Relaxed crystal structures

ZrTaN3 (P6/mmm), relaxed in r2SCAN:
{"group": "P6/mmm", "cell": {"a": 5.528, "c": 5.712}, "sites": [["Zr", "2c", "1/3", "2/3", 0], ["Ta", "2d", "1/3", "2/3", 0.5], ["N", "6i", 0.5, 0, 0.2628]]}

ZrTaN3 (C2221), relaxed in r2SCAN:
{"group": "C222_1", "cell": {"a": 3.07, "b": 9.932, "c": 7.379}, "sites": [["Zr", "4b", 0, 0.2404, 0.25], ["Ta", "4a", 0.5684, 0, 0], ["N", "4b", 0, 0.5902, 0.25], ["N", "8c", 0.0004, 0.1375, 0.9307]]}

ZrTaN3 (Pba2), relaxed in r2SCAN:
{"group": "Pba2", "cell": {"a": 9.967, "b": 9.969, "c": 9.904}, "sites": [["Zr", "4c", 0.2498, -0.001, 0.25], ["Ta", "4c", 0.2492, 0.0015, 0.7507], ["Ta", "4c", 0.9648, 0.7497, 0.2509], ["Zr", "4c", 0.0385, 0.7504, 0.7508], ["Zr", "4c", 0.2515, 0.7131, 0.0003], ["Ta", "4c", 0.748, 0.2133, 0.501], ["Ta", "2a", 0, 0, 0.9625], ["Ta", "2b", 0, 0.5, 0.0387], ["Zr", "2a", 0, 0, 0.4658], ["Zr", "2b", 0, 0.5, 0.5376], ["N", "4c", 0.393, 0.8956, 0.3807], ["N", "4c", 0.6158, 0.5951, 0.6201], ["N", "4c", 0.89, 0.4173, 0.8812], ["N", "4c", 0.0963, 0.0991, 0.1207], ["N", "4c", 0.3837, 0.1422, 0.1558], ["N", "4c", 0.6192, 0.3668, 0.8417], ["N", "4c", 0.8766, 0.6424, 0.6548], ["N", "4c", 0.1199, 0.846, 0.3496], ["N", "4c", 0.1555, 0.135, 0.392], ["N", "4c", 0.8322, 0.3692, 0.6098], ["N", "4c", 0.6515, 0.6261, 0.8967], ["N", "4c", 0.3561, 0.8702, 0.1068]]}

ZrTaN3 (Cm), relaxed in r2SCAN:
{"group": "Cm", "cell": {"a": 13.521, "b": 3.211, "c": 8.175, "beta": 102.16}, "sites": [["Ta", "2a", 0.638, 0, 0.488], ["Zr", "2a", 0.3615, 0, 0.5256], ["Zr", "2a", 0.688, 0, 0.1387], ["Zr", "2a", 0.3108, 0, 0.8816], ["Ta", "2a", 0.9701, 0, 0.1971], ["Ta", "2a", 0.0285, 0, 0.8201], ["N", "2a", 0.1218, 0, 0.2835], ["N", "2a", 0.8747, 0, 0.7378], ["N", "2a", 0.8298, 0, 0.0602], ["N", "2a", 0.1694, 0, 0.9603], ["N", "2a", 0.7818, 0, 0.3942], ["N", "2a", 0.2005, 0, 0.6167], ["N", "2a", 0.4716, 0, 0.3501], ["N", "2a", 0.5351, 0, 0.6733], ["N", "2a", 0.499, 0, 0.0105]]}

ZrTaN3 (P1), relaxed in r2SCAN:
{"group": "P1", "cell": {"a": 6.263, "b": 6.27, "c": 6.314, "alpha": 91.68, "beta": 91.86, "gamma": 91.61}, "sites": [["Zr", "1a", 0, 0, 0], ["Zr", "1a", 0.1163, 0.1329, 0.5009], ["Zr", "1a", 0.6176, 0.3188, 0.8141], ["Zr", "1a", 0.8054, 0.6318, 0.3205], ["Ta", "1a", 0.0502, 0.5605, 0.7479], ["Ta", "1a", 0.3009, 0.5133, 0.1871], ["Ta", "1a", 0.4832, 0.82, 0.7], ["Ta", "1a", 0.5576, 0.0739, 0.2548], ["N", "1a", 0.0313, 0.6566, 0.0705], ["N", "1a", 0.1086, 0.4817, 0.4457], ["N", "1a", 0.1618, 0.8794, 0.717], ["N", "1a", 0.2432, 0.1727, 0.176], ["N", "1a", 0.3741, 0.5465, 0.8584], ["N", "1a", 0.4669, 0.7514, 0.3435], ["N", "1a", 0.4744, 0.1312, 0.5631], ["N", "1a", 0.6232, 0.3776, 0.1712], ["N", "1a", 0.6269, 0.9829, 0.9403], ["N", "1a", 0.7462, 0.6245, 0.665], ["N", "1a", 0.8613, 0.983, 0.321], ["N", "1a", 0.957, 0.2576, 0.788]]}
